Relaxed structures: P4/mmm MnPd(110) on I4/mmm VNi3(101)

2 cells of MnPd(110) on 2 of VNi3(101), with [001] along [010]; the film is strained by −1.5% and −3.2% in the plane and +2.6% along its normal. The learned potential PET-MAD placed the film on the substrate, for up to three pairs of terminations. DFT then relaxed up to 6 Å on each side of the interface, with the rest of the substrate held and the rest of the film rigid, and the same atoms of each slab alone.

The interface (12 Mn, 24 Ni, 12 Pd and 8 V atoms), relaxed in r2SCAN+rVV10:
56
Lattice="3.484 0 0 0 7.9173 0 0 0 38.4" pbc="T T F"
Ni 1.742 2.549 7.423
Ni 3.483 6.508 7.423
Ni 0.001 0.959 8.199
Ni 1.743 4.917 8.199
V 0.002 3.353 8.825
V 1.744 7.311 8.825
Ni 1.742 1.735 9.71
Ni 0 5.694 9.71
Ni 0 0.143 10.469
Ni 1.742 4.101 10.469
Ni 0 2.511 11.218
Ni 1.742 6.47 11.218
V 1.741 0.902 12.006
V 3.483 4.861 12.006
Ni 1.742 3.255 12.774
Ni 0 7.214 12.774
Ni 0 1.659 13.556
Ni 1.742 5.618 13.556
Ni 1.746 0.058 14.341
Ni 3.48 4.017 14.341
V 1.758 2.415 15.101
V 3.468 6.374 15.101
Ni 0.018 0.809 15.901
Ni 1.724 4.767 15.901
Ni 0.037 3.182 16.661
Ni 1.705 7.141 16.661
Ni 1.81 1.579 17.441
Ni 3.417 5.538 17.441
V 1.854 3.944 18.269
V 3.373 7.903 18.268
Ni 0.201 2.385 18.92
Ni 1.541 6.345 18.92
Pd 0.888 0.418 20.655
Pd 0.851 4.377 20.654
Mn 2.47 2.393 20.834
Mn 2.752 6.352 20.835
Mn 2.625 0.411 22.768
Mn 2.597 4.37 22.767
Pd 0.832 2.392 22.858
Pd 0.906 6.351 22.859
Pd 0.872 0.414 24.886
Mn 2.601 2.392 24.889
Pd 0.867 4.372 24.886
Mn 2.621 6.351 24.889
Mn 2.611 0.414 26.954
Pd 0.869 2.393 26.954
Mn 2.611 4.372 26.954
Pd 0.869 6.352 26.954
Pd 0.869 0.414 29.015
Mn 2.611 2.393 29.015
Pd 0.869 4.372 29.015
Mn 2.611 6.352 29.015
Mn 2.611 0.414 31.077
Pd 0.869 2.393 31.077
Mn 2.611 4.372 31.077
Pd 0.869 6.352 31.077

The strained slab of P4/mmm MnPd(110) alone (12 Mn and 12 Pd atoms), relaxed in r2SCAN+rVV10:
24
Lattice="3.484 0 0 0 7.9173 0 0 0 24" pbc="T T F"
Mn 2.614 2.34 6.767
Mn 2.614 6.299 6.767
Pd 0.871 0.359 6.915
Pd 0.871 4.317 6.915
Mn 2.614 0.356 8.892
Pd 0.872 2.336 8.902
Mn 2.614 4.314 8.892
Pd 0.872 6.294 8.902
Pd 0.871 0.357 10.968
Mn 2.613 2.336 10.954
Pd 0.871 4.316 10.968
Mn 2.613 6.295 10.954
Mn 2.612 0.357 13.031
Pd 0.87 2.337 13.031
Mn 2.612 4.316 13.031
Pd 0.87 6.295 13.031
Pd 0.87 0.357 15.092
Mn 2.612 2.337 15.092
Pd 0.87 4.316 15.092
Mn 2.612 6.295 15.092
Mn 2.612 0.357 17.153
Pd 0.87 2.337 17.153
Mn 2.612 4.316 17.153
Pd 0.87 6.295 17.153

The interface (12 Mn, 24 Ni, 12 Pd and 8 V atoms), relaxed in r2SCAN+rVV10:
56
Lattice="3.484 0 0 0 7.9173 0 0 0 38.4" pbc="T T F"
Ni 1.741 0.209 7.452
Ni 3.483 4.167 7.452
Ni 1.742 2.585 8.068
Ni 0 6.544 8.068
Ni 0 1.001 8.856
Ni 1.742 4.96 8.856
V 3.483 3.332 9.559
V 1.741 7.291 9.559
Ni 1.742 1.739 10.417
Ni 0 5.697 10.417
Ni 0.001 0.146 11.166
Ni 1.743 4.105 11.166
Ni 0.001 2.499 11.947
Ni 1.742 6.458 11.947
V 1.742 0.892 12.705
V 0 4.851 12.705
Ni 1.742 3.255 13.487
Ni 0 7.214 13.487
Ni 0 1.663 14.273
Ni 1.742 5.62 14.266
Ni 1.742 0.069 15.045
Ni 0 4.019 15.049
V 0 6.382 15.827
V 1.742 2.412 15.873
Ni 0 0.845 16.611
Ni 1.742 4.796 16.585
Ni 0 3.153 17.412
Ni 1.742 7.117 17.367
Ni 0 5.515 18.224
Ni 1.742 1.58 18.312
V 0 7.835 18.844
V 1.742 4.02 18.855
Pd 1.74 6.621 20.57
Mn 3.482 4.653 20.776
Mn 3.481 0.764 20.929
Pd 1.739 2.636 20.895
Mn 3.482 6.586 22.74
Pd 1.739 0.623 22.92
Mn 3.482 2.648 22.892
Pd 1.74 4.628 22.887
Mn 3.482 0.63 24.939
Mn 3.482 4.608 24.932
Pd 1.74 6.57 24.927
Pd 1.74 2.62 24.953
Pd 1.74 0.631 27.007
Mn 3.482 2.61 27.007
Pd 1.74 4.59 27.007
Mn 3.482 6.569 27.007
Mn 3.482 0.631 29.068
Pd 1.74 2.61 29.068
Mn 3.482 4.59 29.068
Pd 1.74 6.569 29.068
Pd 1.74 0.631 31.13
Mn 3.482 2.61 31.13
Pd 1.74 4.59 31.13
Mn 3.482 6.569 31.13

The interface (12 Mn, 24 Ni, 12 Pd and 8 V atoms), relaxed in r2SCAN+rVV10:
56
Lattice="3.484 0 0 0 7.9173 0 0 0 38.4" pbc="T T F"
Ni 1.74 3.317 7.483
Ni 3.482 7.276 7.483
V 3.483 1.794 8.22
V 1.741 5.752 8.22
Ni 1.74 0.218 8.919
Ni 3.482 4.176 8.919
Ni 1.742 2.559 9.734
Ni 0 6.518 9.734
Ni 0.001 0.975 10.508
Ni 1.742 4.934 10.508
V 3.483 3.339 11.309
V 1.741 7.298 11.309
Ni 1.742 1.73 12.069
Ni 3.483 5.689 12.069
Ni 0 0.126 12.838
Ni 1.742 4.084 12.838
Ni 0 2.488 13.62
Ni 1.742 6.447 13.62
V 1.742 0.901 14.41
V 0 4.846 14.409
Ni 1.742 3.243 15.194
Ni 0 7.214 15.174
Ni 0 1.65 15.978
Ni 1.742 5.611 15.955
Ni 1.742 0.099 16.706
Ni 0 4.026 16.715
V 0 6.388 17.532
V 1.742 2.417 17.618
Ni 0 0.871 18.343
Ni 1.742 4.81 18.294
Ni 1.742 7.098 18.878
Ni 0 3.309 18.999
Pd 0 5.706 20.379
Mn 1.742 3.708 20.72
Pd 0 1.709 20.869
Mn 1.742 7.739 20.996
Mn 1.742 5.691 22.66
Pd 0 3.749 22.836
Mn 1.742 1.773 22.868
Pd 0 7.662 22.934
Pd 0 1.748 24.931
Mn 1.742 3.731 24.887
Pd 0.001 5.686 24.888
Mn 1.742 7.667 24.926
Mn 1.742 1.734 26.975
Pd 0 3.713 26.975
Mn 1.742 5.692 26.975
Pd 0 7.672 26.975
Pd 0 1.734 29.037
Mn 1.742 3.713 29.037
Pd 0 5.692 29.037
Mn 1.742 7.672 29.037
Mn 1.742 1.734 31.098
Pd 0 3.713 31.098
Mn 1.742 5.692 31.098
Pd 0 7.672 31.098
